Relaxed point defects in BeSnAl2As4 (I-42m)

Each is one defect in a periodic cell, named by the atoms that it adds and removes. Nearby atoms may have rearranged, and its site needn't be the most stable one. Unless it was free, the lattice is the bulk crystal's, which may come from another functional.

One interstitial H atom (Al8As16Be4HSn4), relaxed in r2SCAN+rVV10 with the lattice free:
33
Lattice="5.6448 5.6449 0 5.6876 -5.6876 0 -16.9987 0.0641 -11.2501" pbc="T T T"
As -12.606 -1.245 -9.859
As -10.088 1.274 -9.859
As -10.065 -4.391 -9.849
As -6.941 -1.267 -9.849
Al -5.688 -2.855 -8.467
Al -8.529 -0.014 -8.467
Al -2.832 0.001 -8.467
Al -5.673 2.842 -8.467
H -2.837 -2.851 -7.136
As -4.131 -1.556 -7.061
As -7.23 1.543 -7.061
As -1.59 1.548 -7.031
As -4.126 4.083 -7.031
Sn -0.014 -0.028 -5.652
Be -2.837 -2.851 -5.571
Sn -5.681 -0.007 -5.577
Be -2.858 2.816 -5.623
As -1.569 -1.582 -4.227
As 1.54 1.526 -4.227
As -4.102 1.572 -4.199
As -1.615 4.059 -4.199
Al 0 -2.862 -2.815
Al -2.848 -0.014 -2.815
Al 2.82 -0.043 -2.815
Al -0.029 2.806 -2.815
As 4.414 -4.456 -1.405
As 1.245 -1.287 -1.405
As 6.919 -1.316 -1.413
As 4.385 1.217 -1.413
Be 5.652 -0.049 -0.013
Sn 2.808 2.794 -0.021
Sn 8.474 2.773 -0.025
Be 5.63 5.617 0.001
